Relaxed structures from a DFT study of interstitial O near the interface of HfO2/SiO2 on Si(001)

They can include metastable forms and reference structures, such as a clean host or a free molecule. Learned potentials proposed many of the starting structures, and made any amorphous part.

A periodic cell (H4Hf33O131Si122, charge -2), relaxed in r2SCAN:
290
Lattice="10.8885 0 0 0 10.8885 0 1.0762 -0.3654 37.9438" pbc="T T T"
O 2.841 2.754 0.104
O 8.31 8.124 0.159
Si 4.022 3.876 0.287
Si 9.451 9.282 0.266
Si 1.591 1.751 0.424
Si 2 7.072 0.388
Si 4.098 9.403 0.435
Si 7.194 6.989 0.503
Si 7.503 1.816 0.589
Si 9.169 3.586 0.624
Si 0.232 8.167 1.542
Si 2.819 0.074 1.616
Si 5.66 2.806 1.644
Si 8.48 0.032 1.716
Si 3.022 5.482 1.721
Si 8.293 5.402 1.8
Si 5.63 8.209 1.75
Si 0.099 2.775 1.857
Si 4.262 1.409 2.975
Si 9.771 6.815 2.997
Si 1.515 9.556 2.997
Si 1.553 4.178 3.074
Si 4.33 6.825 3.135
Si 7.032 9.588 3.055
Si 9.778 1.307 3.2
Si 6.899 4.127 3.157
Si 5.626 0.059 4.366
Si 8.323 2.72 4.399
Si 2.919 2.762 4.367
Si 0.2 5.512 4.428
Si 2.896 8.216 4.364
Si 8.399 8.181 4.364
Si 0.252 -0.037 4.489
Si 5.627 5.492 4.528
Si 9.695 4.107 5.734
Si 4.268 9.58 5.732
Si 1.599 1.396 5.778
Si 6.982 1.383 5.776
Si 4.241 4.099 5.798
Si 1.555 6.874 5.764
Si 7.043 6.858 5.796
Si 9.729 9.512 5.794
Si 2.947 0.045 7.134
Si 8.36 0.013 7.103
Si 5.634 2.743 7.112
Si 11.057 2.746 7.069
Si 2.892 5.499 7.098
Si 8.374 5.461 7.132
Si 5.648 8.238 7.085
Si 11.087 8.176 7.15
Si 1.493 4.145 8.412
Si 4.273 6.874 8.427
Si 4.312 1.401 8.506
Si 9.719 1.381 8.467
Si 6.992 4.091 8.479
Si 9.716 6.824 8.51
Si 1.565 9.559 8.477
Si 7.015 9.559 8.489
Si 2.876 2.809 9.719
Si 11.071 0.004 9.825
Si 8.347 2.719 9.838
Si 5.644 5.524 9.76
Si 11.066 5.46 9.844
Si 2.942 8.215 9.824
Si 5.688 0.036 9.858
Si 8.353 8.184 9.864
Si 4.101 4.327 11.037
Si 1.603 1.391 11.076
Si 9.698 4.079 11.182
Si 6.99 6.799 11.217
Si 1.504 6.9 11.163
Si 4.366 9.53 11.19
Si 7.089 1.305 11.28
Si 9.708 9.545 11.253
O 4.841 3.459 12.193
Si 3.029 0.094 12.421
Si 11.086 2.655 12.415
Si 2.865 5.619 12.525
Si 8.35 5.426 12.567
Si 5.685 8.163 12.618
Si 11.085 8.203 12.585
Si 8.364 -0.067 12.713
Si 5.921 2.486 12.916
Si 1.598 4.021 13.67
Si 1.718 9.587 13.745
Si 9.84 1.305 13.923
Si 9.763 6.762 13.935
Si 4.263 6.858 14.009
Si 4.368 1.169 14.074
Si 7.163 4.068 14.133
Si 7.025 9.431 14.157
Si 2.695 2.499 15.055
Si 11.041 5.158 15.074
Si 0.616 0.171 15.154
Si 3.287 8.676 15.232
Si 8.882 2.951 15.256
Si 5.874 5.71 15.298
Si 5.117 10.24 15.339
Si 8.261 7.798 15.447
O 1.598 1.404 15.596
O 10.022 4.033 15.771
O 7.047 6.753 15.764
H 0.941 5.838 16.13
O 3.066 3.338 16.405
O 8.304 2.153 16.57
O 11.248 10.256 16.574
O 5.126 5.385 16.719
O 2.477 8.576 16.7
H 5.406 10.62 16.754
O 8.916 8.065 16.95
Si 1.306 9.343 17.542
O 6.532 3.544 17.859
Si 7.912 2.71 18.033
Si 2.624 3.362 17.957
O 10.074 5.909 17.996
O 1.111 3.973 18.125
Si 5.351 4.622 18.113
Si 9.796 7.495 18.195
O 11.217 8.264 18.252
O 2.704 1.87 18.555
O 9.256 3.477 18.564
O 3.876 4.165 18.644
Si 10.54 4.499 18.668
O 2.008 10.233 18.706
O 7.456 1.517 19.001
O 5.977 5.542 19.295
Si 2.105 0.741 19.529
O 9.008 7.718 19.631
O 0.602 1.26 19.897
O 6.688 10.064 19.985
O 10.751 4.772 20.241
Si 7.56 0.533 20.264
O 9.16 0.247 20.416
Si 6.398 5.175 20.817
O 2.965 0.586 20.885
Si 10.413 1.026 21.051
O 7.84 4.52 21.102
Si 9.207 7.978 21.224
Hf 6.006 8.796 21.316
O 5.291 4.149 21.451
O 6.389 6.651 21.512
O 10.377 8.942 21.584
O 7.126 1.185 21.666
O 3.262 5.749 21.684
Hf 9.733 4.461 21.836
O 10.048 2.413 21.889
O 4.149 8.224 21.86
O 9.332 6.574 22.088
O 7.868 8.559 22.052
O 2.857 3.14 22.181
Si 3.899 4.358 22.213
O 1.555 7.688 22.159
O 11.043 0.271 22.343
Si 3.023 7.184 22.375
O 5.423 10.258 22.58
Hf 3.167 1.039 22.812
Hf 0.699 9.23 23.127
O 11.295 4.807 23.16
Hf 7.587 6.636 23.338
O 2.589 9.951 23.282
Hf 6.609 0.839 23.551
O 4.946 1.958 23.564
O 1.585 1.81 23.741
O 6.468 5.013 23.832
O 3.851 4.588 23.873
Hf 10.439 1.538 23.962
O 8.419 1.995 24.011
O 8.86 4.869 23.961
O 3.354 7.211 24.049
O 5.884 7.62 24.035
Hf 4.439 9.206 24.138
Hf 1.851 3.818 24.193
Hf 10.431 6.034 24.742
O 11.463 7.831 24.664
O 10.638 10.603 24.743
O 8.729 7.46 24.791
O 6.207 10.147 24.915
O 3.713 0.345 25.04
Hf 7.496 3.608 25.02
Hf 5.041 5.936 24.997
O 10.995 3.072 25.269
O 1.38 5.486 25.475
O 6.585 1.68 25.552
Hf 4.525 2.211 25.687
O 2.698 3.023 25.934
O 5.586 4.027 25.955
Hf 2.152 7.325 26.024
O 3.713 8.773 26.039
O 6.693 6.294 26.329
O 3.756 6.034 26.52
O 8.588 9.79 26.531
O 9.794 6.01 26.617
Hf 6.778 -0.229 26.779
Hf 8.292 7.613 26.788
Hf 10.508 10.427 26.799
O 1.447 0.784 26.864
O 7.994 3.775 26.91
O 1.273 9.129 26.874
Hf 3.024 10.49 26.9
O 9.919 1.463 27.048
Hf 0.933 2.722 27.171
O 4.712 0.905 27.348
O 6.509 8.812 27.575
Hf 6.503 4.933 27.895
O 9.969 7.968 28.02
O 1.937 6.915 28.079
O 7.267 1.149 28.206
O 10.381 3.929 28.212
O 2.223 3.811 28.338
Hf 8.867 2.509 28.382
O 4.882 3.727 28.497
Hf 3.382 5.48 28.509
O 8.019 6.19 28.552
Hf 9.951 5.871 28.751
O 5.22 6.415 28.857
O 2.759 9.736 28.872
O 10.611 10.348 28.885
Hf 0.83 8.528 28.983
Hf 5.582 1.903 29.184
O 0.914 1.882 29.359
O 7.288 3.49 29.403
Hf 5.76 8.346 29.396
O 5.401 10.502 29.657
O 3.715 1.524 29.886
O 11.056 6.955 30.117
Hf 2.346 2.988 30.211
O 9.269 1.899 30.279
O 2.888 5.136 30.394
O 7.372 8.222 30.383
Hf 3.598 10.382 30.521
Hf 10.888 0.506 30.593
O 9.527 4.679 30.749
O 4.395 8.492 30.897
O 0.91 9.377 30.895
O 5.838 2.521 31.234
Hf 7.912 3.261 31.396
O 1.936 0.875 31.605
O 1.042 3.7 31.666
Si 10.563 4.516 31.97
Si 7.702 8.419 31.951
O 3.493 3.396 32.074
O 7.059 4.946 32.077
O 9.162 7.855 32.206
Hf 11.155 7.884 32.15
O 9.868 0.113 32.285
O 2.383 7.228 32.265
O 7.454 9.966 32.326
Si 4.824 2.614 32.514
Hf 2.501 5.199 32.473
O 7.793 1.722 32.625
O 11.226 5.829 32.627
O 3.195 9.853 32.702
O 6.491 7.605 32.767
Si 8.396 0.267 32.935
O 4.25 1.127 32.874
O 4.713 5.96 32.948
Si 2.734 0.491 32.996
Hf 4.042 7.969 32.967
O 9.745 3.61 33.075
Si 6.364 5.951 33.102
O 5.43 3.327 33.848
O 11.173 8.741 33.932
O 1.91 0.795 34.313
O 2.432 5.222 34.431
O 7.174 5.845 34.511
O 8.247 0.089 34.556
Si 9.967 3.456 34.742
O 3.399 7.639 34.817
O 11.494 2.897 35.066
O 9.238 7.482 35.232
O 8.767 2.529 35.256
O 3.47 2.554 35.311
O 9.623 4.933 35.285
Si 5.097 2.815 35.384
Si 10.732 8.159 35.369
O 6.181 1.584 35.521
Si 1.942 1.968 35.451
Si 8.467 6.077 35.487
Si 2.427 6.475 35.456
Si 7.795 1.26 35.581
O 11.802 6.995 35.712
O 5.422 3.829 36.614
O 10.793 9.24 36.603
O 1.854 1.276 36.907
O 2.849 5.917 36.916
O 7.842 6.013 36.979
O 8.143 0.801 37.073
H 10.718 3.64 37.23
H 5.825 9.611 37.166
O 4.095 7.905 37.876

A periodic cell (H4Hf33O131Si122), relaxed in r2SCAN:
290
Lattice="10.8885 0 0 0 10.8885 0 1.0762 -0.3654 37.9438" pbc="T T T"
O 2.88 2.717 0.121
O 8.345 8.095 0.178
Si 9.484 9.255 0.243
Si 4.057 3.845 0.265
Si 1.616 1.722 0.397
Si 2.029 7.035 0.351
Si 4.133 9.37 0.389
Si 7.541 1.783 0.537
Si 7.224 6.957 0.478
Si 9.212 3.563 0.577
Si 0.27 8.134 1.515
Si 2.856 0.035 1.583
Si 5.707 2.765 1.618
Si 8.51 0.007 1.691
Si 3.053 5.452 1.698
Si 5.658 8.182 1.723
Si 0.128 2.752 1.835
Si 8.335 5.366 1.771
Si 4.311 1.359 2.939
Si 1.59 4.144 3.049
Si 9.816 6.774 2.967
Si 1.561 9.513 2.971
Si 7.065 9.557 3.023
Si 6.955 4.079 3.131
Si 4.368 6.789 3.108
Si 9.812 1.277 3.171
Si 2.975 2.724 4.335
Si 8.435 8.142 4.338
Si 5.66 0.009 4.359
Si 8.377 2.686 4.418
Si 0.242 5.476 4.419
Si 2.938 8.175 4.368
Si 5.67 5.441 4.503
Si 0.291 10.818 4.465
Si 1.665 1.353 5.737
Si 4.319 9.525 5.743
Si 7.008 1.344 5.762
Si 4.274 4.066 5.783
Si 9.762 4.071 5.75
Si 1.595 6.83 5.767
Si 7.089 6.802 5.765
Si 9.769 9.471 5.763
Si 2.987 0.007 7.14
Si 8.397 -0.032 7.076
Si 0.289 2.716 7.068
Si 5.659 2.713 7.117
Si 8.412 5.423 7.143
Si 2.934 5.457 7.127
Si 5.689 8.145 7.095
Si 0.231 8.14 7.151
Si 9.822 1.322 8.376
Si 7.063 9.488 8.446
Si 4.339 1.376 8.516
Si 1.583 4.101 8.486
Si 7.021 4.052 8.486
Si 4.327 6.787 8.488
Si 9.765 6.778 8.518
Si 1.614 9.508 8.477
Si 8.471 2.663 9.717
Si 5.716 -0.048 9.79
Si 11.104 -0.043 9.803
Si 2.971 2.78 9.848
Si 5.666 5.419 9.874
Si 11.1 5.421 9.892
Si 8.39 8.143 9.86
Si 2.977 8.166 9.858
Si 7.27 1.155 11.05
Si 1.565 1.381 11.074
Si 9.664 4.056 11.192
Si 1.57 6.835 11.22
Si 6.99 6.813 11.223
Si 4.37 9.544 11.199
Si 9.776 9.475 11.233
Si 4.235 4.188 11.305
O 6.561 2.225 12.033
Si 2.979 0.109 12.409
Si 11.051 2.651 12.436
Si 8.303 5.449 12.593
Si 2.91 5.576 12.639
Si 5.684 8.187 12.633
Si 11.123 8.162 12.612
Si 8.412 10.764 12.639
Si 5.455 2.996 12.926
Si 1.487 4.067 13.717
Si 1.65 9.663 13.764
Si 9.729 1.338 13.912
Si 4.18 1.352 14.022
Si 9.682 6.823 13.951
Si 4.227 6.973 14.065
Si 7.003 9.522 14.125
Si 6.955 4.276 14.188
Si 2.519 2.545 15.123
Si 10.891 5.19 15.085
Si 0.492 0.22 15.191
Si 8.667 2.982 15.207
Si 3.266 8.83 15.232
Si 5.101 10.445 15.253
Si 5.816 5.917 15.417
Si 8.22 7.928 15.49
O 1.423 1.47 15.691
O 9.819 4.068 15.686
O 6.96 6.976 15.899
H 0.807 5.807 16.163
O 3.001 3.381 16.432
O 8.149 2.186 16.54
O 11.167 10.239 16.572
H 5.416 -0.053 16.657
O 2.488 8.688 16.703
O 5.04 5.521 16.792
O 8.946 8.174 16.952
Si 1.272 9.382 17.55
O 6.43 3.603 17.846
Si 7.808 2.759 18.017
Si 2.55 3.422 17.986
O 9.993 5.949 17.981
O 1.024 4.008 18.105
Si 5.271 4.693 18.151
Si 9.782 7.544 18.201
O 11.235 8.257 18.255
O 9.17 3.519 18.51
O 2.657 1.934 18.585
O 3.79 4.244 18.669
Si 10.454 4.535 18.653
O 1.944 10.298 18.701
O 7.376 1.574 19.004
O 5.933 5.586 19.326
Si 2.048 0.795 19.537
O 8.988 7.774 19.628
O 11.437 1.316 19.903
O 6.642 10.112 19.99
O 10.68 4.796 20.222
Si 7.502 0.589 20.265
O 9.103 0.308 20.419
Si 6.368 5.209 20.839
O 2.914 0.611 20.885
Si 10.364 1.069 21.059
O 7.81 4.552 21.112
Si 9.18 8.021 21.224
Hf 5.981 8.833 21.318
O 5.266 4.173 21.46
O 6.364 6.689 21.527
O 10.353 8.982 21.579
O 7.064 1.237 21.67
O 3.238 5.783 21.669
Hf 9.701 4.496 21.842
O 10.012 2.451 21.908
O 4.131 8.258 21.887
O 9.303 6.614 22.084
O 7.841 8.604 22.054
O 2.829 3.168 22.181
Si 3.868 4.39 22.205
O 1.532 7.721 22.154
O 11.005 0.305 22.341
Si 2.996 7.21 22.374
O 5.371 10.306 22.584
Hf 3.134 1.058 22.798
Hf 0.673 9.259 23.125
O 11.279 4.843 23.153
Hf 7.568 6.668 23.341
O 2.563 9.981 23.292
Hf 6.561 0.873 23.552
O 4.887 1.986 23.596
O 1.57 1.831 23.738
O 6.456 5.036 23.823
O 3.82 4.628 23.861
Hf 10.415 1.56 23.965
O 8.392 2.008 24.016
O 8.846 4.894 23.958
O 3.33 7.233 24.049
O 5.865 7.643 24.049
Hf 4.42 9.217 24.131
Hf 1.827 3.848 24.18
Hf 10.416 6.057 24.741
O 11.449 7.851 24.662
O 10.618 10.62 24.736
O 8.718 7.48 24.795
O 6.205 10.167 24.898
Hf 7.488 3.632 25.015
Hf 5.026 5.948 24.988
O 3.703 0.356 25.06
O 10.983 3.096 25.262
O 1.365 5.501 25.474
O 6.566 1.692 25.557
Hf 4.529 2.22 25.731
O 2.701 3.028 25.902
O 5.573 4.033 25.931
Hf 2.143 7.337 26.011
O 3.703 8.792 26.034
O 6.689 6.287 26.326
O 3.746 6.044 26.51
O 8.588 9.788 26.529
O 9.775 6.012 26.614
Hf 6.801 -0.231 26.764
O 1.441 0.791 26.848
Hf 8.283 7.605 26.79
Hf 10.507 10.436 26.79
O 7.983 3.773 26.907
O 1.266 9.135 26.87
Hf 3.006 10.491 26.907
O 9.911 1.469 27.032
Hf 0.925 2.731 27.159
O 4.679 0.9 27.355
O 6.482 8.826 27.557
Hf 6.497 4.929 27.893
O 9.958 7.96 28.025
O 1.933 6.92 28.072
O 7.256 1.145 28.195
O 10.377 3.928 28.203
O 2.228 3.806 28.319
Hf 8.864 2.509 28.377
O 4.893 3.674 28.448
Hf 3.363 5.487 28.491
O 8.008 6.185 28.552
Hf 9.94 5.868 28.753
O 5.21 6.398 28.847
O 2.758 9.734 28.867
O 10.608 10.348 28.873
Hf 0.821 8.525 28.976
Hf 5.587 1.891 29.204
O 0.916 1.88 29.345
O 7.287 3.483 29.404
Hf 5.755 8.336 29.388
O 5.4 10.492 29.657
O 3.718 1.516 29.895
O 11.059 6.947 30.112
Hf 2.349 2.98 30.197
O 9.269 1.894 30.271
O 2.9 5.121 30.379
O 7.37 8.206 30.366
Hf 3.597 10.371 30.519
Hf 10.891 0.502 30.582
O 9.527 4.676 30.739
O 4.393 8.478 30.886
O 0.91 9.372 30.883
O 5.842 2.509 31.234
Hf 7.919 3.254 31.392
O 1.934 0.866 31.602
O 1.046 3.697 31.648
Si 7.701 8.411 31.934
Si 10.568 4.512 31.955
O 3.494 3.387 32.068
O 7.064 4.937 32.07
Hf 11.156 7.875 32.134
O 9.163 7.853 32.199
O 9.871 0.099 32.269
O 2.386 7.218 32.253
O 7.45 9.961 32.297
Si 4.822 2.602 32.508
Hf 2.505 5.191 32.455
O 7.798 1.714 32.624
O 11.226 5.822 32.62
O 3.198 9.842 32.694
O 6.493 7.598 32.756
Si 8.397 0.252 32.91
O 4.25 1.118 32.876
O 4.717 5.95 32.94
Si 2.735 0.479 32.988
Hf 4.046 7.958 32.954
O 9.753 3.595 33.058
Si 6.366 5.945 33.089
O 5.438 3.313 33.84
O 11.192 8.721 33.925
O 1.917 0.779 34.311
O 2.43 5.198 34.415
O 8.253 0.063 34.532
O 7.179 5.838 34.501
Si 9.977 3.438 34.719
O 3.405 7.619 34.811
O 11.503 2.883 35.059
O 8.783 2.507 35.247
O 9.252 7.465 35.233
O 3.483 2.539 35.319
O 9.632 4.912 35.273
Si 1.952 1.958 35.434
Si 5.111 2.795 35.367
Si 2.435 6.451 35.433
Si 10.75 8.135 35.354
Si 7.808 1.237 35.547
O 6.195 1.566 35.517
Si 8.48 6.058 35.463
O 11.816 6.976 35.725
O 5.443 3.806 36.605
O 10.808 9.222 36.592
O 1.866 1.267 36.898
O 2.87 5.878 36.892
O 8.167 0.765 37.041
O 7.863 5.988 36.965
H 5.863 9.572 37.123
H 10.781 3.628 37.197
O 4.13 7.866 37.856

A periodic cell (H4Hf33O131Si122), relaxed in r2SCAN:
290
Lattice="10.8885 0 0 0 10.8885 0 1.0762 -0.3654 37.9438" pbc="T T T"
O 2.838 2.754 0.12
O 8.303 8.133 0.174
Si 9.45 9.286 0.239
Si 4.021 3.875 0.262
Si 1.581 1.752 0.399
Si 1.992 7.065 0.356
Si 4.091 9.406 0.396
Si 7.501 1.815 0.548
Si 7.189 6.988 0.474
Si 9.171 3.597 0.584
Si 0.229 8.166 1.519
Si 2.816 0.072 1.593
Si 5.66 2.802 1.623
Si 8.476 0.037 1.693
Si 3.018 5.483 1.699
Si 5.622 8.213 1.721
Si 0.09 2.784 1.834
Si 8.296 5.403 1.776
Si 4.261 1.404 2.952
Si 1.549 4.18 3.05
Si 9.771 6.816 2.975
Si 1.514 9.553 2.975
Si 7.023 9.593 3.026
Si 6.906 4.123 3.132
Si 4.328 6.825 3.108
Si 9.771 1.314 3.174
Si 5.621 0.056 4.358
Si 8.324 2.723 4.41
Si 2.916 2.761 4.355
Si 0.199 5.512 4.418
Si 2.897 8.214 4.362
Si 8.392 8.186 4.352
Si 0.244 -0.033 4.476
Si 5.629 5.488 4.513
Si 9.699 4.114 5.736
Si 4.269 9.58 5.729
Si 1.593 1.397 5.768
Si 6.975 1.378 5.772
Si 4.239 4.101 5.786
Si 1.551 6.871 5.76
Si 7.039 6.858 5.786
Si 9.723 9.517 5.784
Si 2.942 0.046 7.143
Si 8.357 0.012 7.116
Si 5.628 2.747 7.123
Si 11.055 2.747 7.085
Si 2.892 5.497 7.109
Si 8.372 5.466 7.144
Si 5.648 8.239 7.099
Si 11.081 8.18 7.155
Si 1.494 4.145 8.425
Si 4.273 6.873 8.44
Si 4.307 1.403 8.515
Si 9.714 1.38 8.48
Si 6.988 4.094 8.489
Si 9.715 6.829 8.521
Si 1.558 9.562 8.485
Si 7.011 9.564 8.505
Si 2.874 2.81 9.744
Si 11.067 0.004 9.85
Si 5.641 5.523 9.785
Si 2.936 8.218 9.843
Si 5.684 0.042 9.88
Si 8.342 2.72 9.861
Si 11.065 5.465 9.863
Si 8.352 8.188 9.89
Si 1.6 1.391 11.099
Si 4.095 4.33 11.06
Si 9.697 4.082 11.2
Si 6.987 6.8 11.239
Si 1.5 6.905 11.184
Si 4.36 9.535 11.207
Si 7.088 1.306 11.305
Si 9.705 9.546 11.279
O 4.838 3.451 12.2
Si 11.083 2.659 12.443
Si 3.028 0.095 12.451
Si 2.861 5.624 12.546
Si 8.35 5.428 12.597
Si 5.682 8.169 12.642
Si 11.083 8.204 12.608
Si 8.361 -0.066 12.736
Si 5.918 2.489 12.941
Si 1.597 4.027 13.691
Si 1.716 9.586 13.767
Si 9.836 1.306 13.944
Si 9.763 6.766 13.96
Si 4.26 6.861 14.027
Si 4.37 1.171 14.101
Si 7.158 4.069 14.157
Si 7.02 9.437 14.182
Si 2.694 2.503 15.077
Si 11.043 5.163 15.102
Si 0.611 0.172 15.175
Si 8.879 2.951 15.281
Si 5.866 5.712 15.319
Si 3.283 8.674 15.257
Si 5.115 10.241 15.371
Si 8.257 7.804 15.47
O 1.595 1.407 15.603
O 10.021 4.035 15.778
O 7.043 6.756 15.767
H 0.947 5.844 16.152
O 3.062 3.352 16.415
O 8.304 2.15 16.587
O 11.24 10.25 16.583
O 5.105 5.398 16.728
O 2.466 8.569 16.711
H 5.404 10.622 16.783
O 8.908 8.075 16.963
Si 1.296 9.338 17.558
O 6.534 3.566 17.84
Si 7.904 2.722 18.047
Si 2.618 3.371 17.97
O 10.06 5.912 17.99
O 1.106 3.983 18.126
Si 5.346 4.631 18.122
Si 9.785 7.495 18.21
O 11.208 8.26 18.263
O 2.696 1.872 18.549
O 9.252 3.483 18.572
O 3.874 4.166 18.655
Si 10.535 4.508 18.674
O 2.002 10.234 18.706
O 7.428 1.54 19.015
O 5.976 5.553 19.294
Si 2.092 0.746 19.523
O 8.994 7.721 19.638
O 0.59 1.267 19.884
O 6.675 10.079 19.992
O 10.752 4.792 20.242
Si 7.543 0.55 20.272
O 9.143 0.266 20.423
Si 6.395 5.188 20.817
O 2.955 0.587 20.875
Si 10.406 1.037 21.047
O 7.838 4.535 21.1
Si 9.199 7.99 21.229
Hf 6.002 8.808 21.321
O 5.29 4.158 21.445
O 6.385 6.666 21.509
O 10.369 8.958 21.58
O 7.104 1.2 21.674
O 3.258 5.761 21.664
Hf 9.729 4.471 21.833
O 10.046 2.424 21.888
O 4.149 8.236 21.879
O 9.329 6.587 22.093
O 1.551 7.7 22.149
O 7.861 8.574 22.059
O 2.855 3.146 22.17
Si 3.892 4.369 22.196
O 11.051 0.284 22.332
Si 3.016 7.189 22.369
O 5.392 10.285 22.584
Hf 3.156 1.039 22.791
Hf 0.694 9.237 23.12
O 11.296 4.819 23.153
Hf 7.585 6.641 23.335
O 2.585 9.96 23.288
Hf 6.582 0.85 23.552
O 4.909 1.964 23.588
O 1.594 1.817 23.735
O 6.471 5.015 23.822
O 3.841 4.605 23.853
Hf 10.439 1.544 23.952
O 8.414 1.991 24.012
O 8.863 4.87 23.955
O 3.347 7.213 24.045
O 5.879 7.622 24.037
Hf 4.437 9.199 24.129
Hf 1.848 3.831 24.178
Hf 10.43 6.039 24.736
O 11.463 7.834 24.658
O 10.632 10.607 24.73
O 8.728 7.459 24.79
O 6.218 10.148 24.901
Hf 7.506 3.613 25.013
Hf 5.04 5.93 24.984
O 3.717 0.342 25.056
O 11 3.074 25.258
O 1.378 5.484 25.471
O 6.584 1.675 25.554
Hf 4.543 2.206 25.723
O 2.717 3.014 25.903
O 5.588 4.017 25.931
Hf 2.155 7.322 26.01
O 3.713 8.778 26.031
O 6.696 6.28 26.323
O 3.758 6.029 26.507
O 8.599 9.776 26.524
O 9.787 6.001 26.609
Hf 6.816 -0.24 26.765
O 1.451 0.78 26.846
Hf 8.295 7.592 26.785
Hf 10.518 10.427 26.786
O 7.994 3.765 26.907
O 1.276 9.125 26.866
Hf 3.016 10.48 26.902
O 9.919 1.458 27.034
Hf 0.934 2.719 27.157
O 4.687 0.895 27.353
O 6.49 8.82 27.559
Hf 6.505 4.921 27.89
O 9.969 7.95 28.019
O 1.942 6.91 28.069
O 7.262 1.138 28.197
O 10.385 3.919 28.202
O 2.234 3.796 28.318
Hf 8.872 2.502 28.377
O 4.899 3.674 28.451
Hf 3.374 5.475 28.491
O 8.018 6.178 28.547
Hf 9.95 5.86 28.75
O 5.219 6.393 28.848
O 2.766 9.727 28.863
O 10.614 10.339 28.87
Hf 0.83 8.518 28.973
Hf 5.59 1.886 29.203
O 0.916 1.872 29.343
O 7.292 3.476 29.401
Hf 5.755 8.334 29.387
O 5.401 10.492 29.659
O 3.719 1.515 29.894
O 11.064 6.943 30.11
Hf 2.346 2.976 30.199
O 9.272 1.89 30.273
O 2.896 5.119 30.378
O 7.371 8.211 30.365
Hf 3.596 10.371 30.518
Hf 10.89 0.496 30.581
O 9.527 4.675 30.734
O 4.393 8.478 30.886
O 0.914 9.369 30.881
O 5.84 2.51 31.234
Hf 7.918 3.253 31.391
O 1.932 0.867 31.599
O 1.042 3.696 31.65
Si 7.7 8.41 31.934
Si 10.565 4.514 31.953
O 3.489 3.387 32.067
O 7.059 4.936 32.066
Hf 11.154 7.875 32.132
O 9.161 7.848 32.195
O 9.869 0.098 32.272
O 2.383 7.22 32.252
O 7.451 9.958 32.308
Si 4.819 2.604 32.507
Hf 2.503 5.192 32.455
O 7.796 1.714 32.621
O 11.224 5.823 32.618
O 3.196 9.845 32.694
O 6.488 7.597 32.75
Si 8.396 0.253 32.916
O 4.247 1.122 32.879
O 4.71 5.951 32.938
Si 2.732 0.482 32.988
Hf 4.043 7.961 32.952
O 9.742 3.604 33.055
Si 6.36 5.944 33.084
O 5.429 3.323 33.838
O 11.181 8.731 33.92
O 1.907 0.786 34.307
O 2.421 5.209 34.417
O 8.246 0.076 34.54
O 7.17 5.841 34.498
Si 9.963 3.45 34.717
O 3.398 7.628 34.809
O 11.489 2.894 35.055
O 8.767 2.524 35.245
O 9.239 7.477 35.228
O 3.468 2.548 35.315
O 9.621 4.925 35.271
Si 10.736 8.15 35.349
Si 1.936 1.968 35.43
Si 5.095 2.808 35.365
Si 2.423 6.465 35.433
Si 7.793 1.253 35.549
O 6.179 1.58 35.517
Si 8.468 6.071 35.461
O 11.803 6.993 35.721
O 5.419 3.823 36.601
O 10.787 9.239 36.586
O 1.841 1.283 36.896
O 2.851 5.901 36.897
O 8.143 0.793 37.048
O 7.845 6.007 36.961
H 5.818 9.61 37.13
H 10.735 3.655 37.199
O 4.083 7.907 37.864
